Relaxed point defects in Ir2GaGe2 (P-3m1)

Each is one defect in a periodic cell, named by the atoms that it adds and removes. Nearby atoms may have rearranged, and its site needn't be the most stable one. Unless it was free, the lattice is the bulk crystal's, which may come from another functional.

One Ir vacancy (Ga12Ge24Ir23), relaxed in r2SCAN:
59
Lattice="8.5009 0 -5.1095 -4.2505 7.362 -5.1095 4.2505 7.362 5.1095" pbc="T T T"
Ge 4.25 9.816 -6.992
Ge 2.098 6.088 -6.869
Ge 6.361 6.104 -6.872
Ir 4.222 4.926 -5.96
Ir 2.086 8.557 -6.006
Ir 6.423 8.571 -6.006
Ga 6.384 3.663 -5.209
Ga 4.243 7.381 -5.161
Ga 6.363 11.028 -5.161
Ga 0.007 7.337 -5.113
Ga 2.118 3.678 -5.037
Ir 4.272 2.47 -4.251
Ir -2.15 6.145 -4.251
Ir 4.25 9.816 -4.344
Ir 2.116 6.15 -4.228
Ir 6.357 6.143 -4.244
Ir 0.016 9.828 -4.244
Ir 8.493 9.801 -4.228
Ir 6.378 13.477 -4.244
Ge 2.149 8.614 -3.357
Ge 6.342 8.597 -3.357
Ge 4.26 12.237 -3.357
Ge 6.246 1.135 -3.339
Ge 0.009 4.893 -3.289
Ge 4.266 4.923 -3.339
Ge 8.486 5.066 -3.339
Ge -1.98 8.523 -3.339
Ge 8.48 12.276 -3.339
Ge 4.231 2.482 -1.763
Ge 10.661 6.138 -1.763
Ge 2.163 6.173 -1.754
Ge 6.348 6.182 -1.76
Ge 0.054 9.816 -1.76
Ge 4.25 9.816 -1.778
Ge 8.45 9.83 -1.754
Ge 2.139 13.446 -1.754
Ge 0 2.454 -1.635
Ir 4.281 4.924 -0.851
Ir 8.493 4.958 -0.896
Ir 2.152 8.61 -0.857
Ir 6.344 8.602 -0.857
Ir -0.001 12.236 -0.851
Ir 4.255 12.236 -0.857
Ir 2.109 1.265 -0.765
Ir -0.024 4.875 -0.765
Ir 10.667 8.584 -0.765
Ga 2.105 3.683 -0.1
Ga 6.395 3.678 -0.052
Ga 0.018 7.38 -0.004
Ga 8.476 7.368 -0.004
Ga 4.251 7.37 0.072
Ga 2.132 11.038 0.072
Ir 2.129 6.109 0.858
Ir 6.393 6.135 0.882
Ir 4.25 9.816 0.943
Ge 4.256 4.887 1.77
Ge 2.134 8.605 1.821
Ge 6.358 8.589 1.821
Ga 4.262 7.378 5.01

One Ga vacancy (Ga11Ge24Ir24), relaxed in r2SCAN:
59
Lattice="8.5009 0 -5.1095 -4.2505 7.362 -5.1095 4.2505 7.362 5.1095" pbc="T T T"
Ge 2.081 6.093 -6.898
Ge 6.435 6.118 -6.898
Ge 4.236 9.876 -6.898
Ir 4.267 4.943 -6.069
Ir 2.147 8.557 -6.069
Ir 6.337 8.586 -6.069
Ga 2.125 3.681 -5.109
Ga 6.383 3.715 -5.078
Ga 0.026 7.339 -5.078
Ga 4.25 7.362 -5.104
Ga 6.342 11.033 -5.078
Ir 4.189 2.536 -4.293
Ir 8.518 2.551 -4.283
Ir -2.05 6.072 -4.283
Ir 2.157 6.148 -4.258
Ir 6.349 6.156 -4.258
Ir 8.461 9.721 -4.293
Ir 0.102 9.828 -4.293
Ir 4.246 9.782 -4.258
Ir 6.284 13.463 -4.283
Ge 6.634 1.083 -3.414
Ge -2.379 8.437 -3.414
Ge 8.496 12.565 -3.414
Ge -0.004 4.816 -3.29
Ge 4.241 4.912 -3.337
Ge 8.582 4.95 -3.29
Ge 2.134 8.595 -3.337
Ge 6.377 8.578 -3.337
Ge 4.173 12.319 -3.29
Ge 4.328 2.405 -1.819
Ge 2.124 6.146 -1.773
Ge 6.367 6.129 -1.773
Ge -0.081 9.774 -1.819
Ge 4.26 9.812 -1.773
Ge 8.505 9.908 -1.819
Ge 0.005 2.159 -1.696
Ge 10.88 6.287 -1.696
Ge 1.867 13.641 -1.696
Ir 4.255 4.942 -0.852
Ir 2.152 8.568 -0.852
Ir 6.344 8.576 -0.852
Ir 2.217 1.261 -0.826
Ir 8.399 4.896 -0.817
Ir 0.04 5.003 -0.817
Ir 10.551 8.652 -0.826
Ir -0.017 12.173 -0.826
Ir 4.312 12.188 -0.817
Ga 2.158 3.692 -0.031
Ga 6.376 3.681 0
Ga 0 7.362 0
Ga 4.25 7.362 -0.006
Ga 8.475 7.386 -0.031
Ga 2.118 11.009 -0.031
Ir 2.164 6.138 0.96
Ir 6.353 6.167 0.96
Ir 4.234 9.781 0.96
Ge 4.265 4.848 1.788
Ge 2.066 8.606 1.788
Ge 6.42 8.631 1.788

One Ge vacancy (Ga12Ge23Ir24), relaxed in r2SCAN:
59
Lattice="8.5009 0 -5.1095 -4.2505 7.362 -5.1095 4.2505 7.362 5.1095" pbc="T T T"
Ir 4.252 9.816 -7.273
Ge 6.409 6.153 -7.028
Ge 1.995 6.145 -6.939
Ir 4.221 5.066 -6.045
Ir 6.581 8.427 -6.006
Ir 1.885 8.494 -6.006
Ga 4.226 7.537 -5.641
Ga 6.239 10.933 -5.641
Ga 6.324 3.708 -5.367
Ga 2.138 3.727 -5.099
Ga -0.082 7.327 -4.923
Ga 8.575 7.307 -4.923
Ir 4.234 2.54 -4.405
Ir -2.189 6.077 -4.405
Ir 4.252 9.816 -4.376
Ir 6.416 6.091 -4.262
Ir 2.104 6.161 -4.261
Ir -0.055 9.805 -4.262
Ir 8.491 9.783 -4.261
Ir 6.396 13.552 -4.262
Ge 6.757 1.306 -3.387
Ge 8.381 4.539 -3.387
Ge 4.3 4.971 -3.405
Ge 6.273 8.593 -3.438
Ge 2.183 8.678 -3.438
Ge -2.382 8.879 -3.387
Ge 4.301 12.177 -3.438
Ge 8.425 12.28 -3.405
Ge 0.031 4.863 -3.344
Ge 4.252 2.418 -1.918
Ge 10.596 6.153 -1.918
Ge 4.252 9.816 -1.853
Ge 2.157 6.217 -1.83
Ge 6.451 6.244 -1.83
Ge 0.059 9.697 -1.83
Ge 8.417 9.801 -1.83
Ge 2.183 13.43 -1.83
Ge 0.002 2.454 -1.666
Ir 4.404 4.856 -0.935
Ir 8.541 5.165 -0.896
Ir 2.202 8.635 -0.912
Ir 6.3 8.631 -0.912
Ir -0.12 12.164 -0.935
Ir 4.254 12.182 -0.912
Ir 2.109 1.251 -0.835
Ir -0.01 4.88 -0.835
Ir 10.658 8.593 -0.835
Ga 6.542 3.616 -0.531
Ga 2.177 3.713 -0.258
Ga 4.286 7.329 0.011
Ga 2.081 11.03 0.011
Ga 8.514 7.452 0.186
Ir 2.21 6.107 0.704
Ir 6.411 6.142 0.848
Ir 4.252 9.816 0.925
Ge 4.282 4.835 1.704
Ge 2.151 8.637 1.766
Ge 6.324 8.586 1.766
Ga 4.255 7.303 4.852
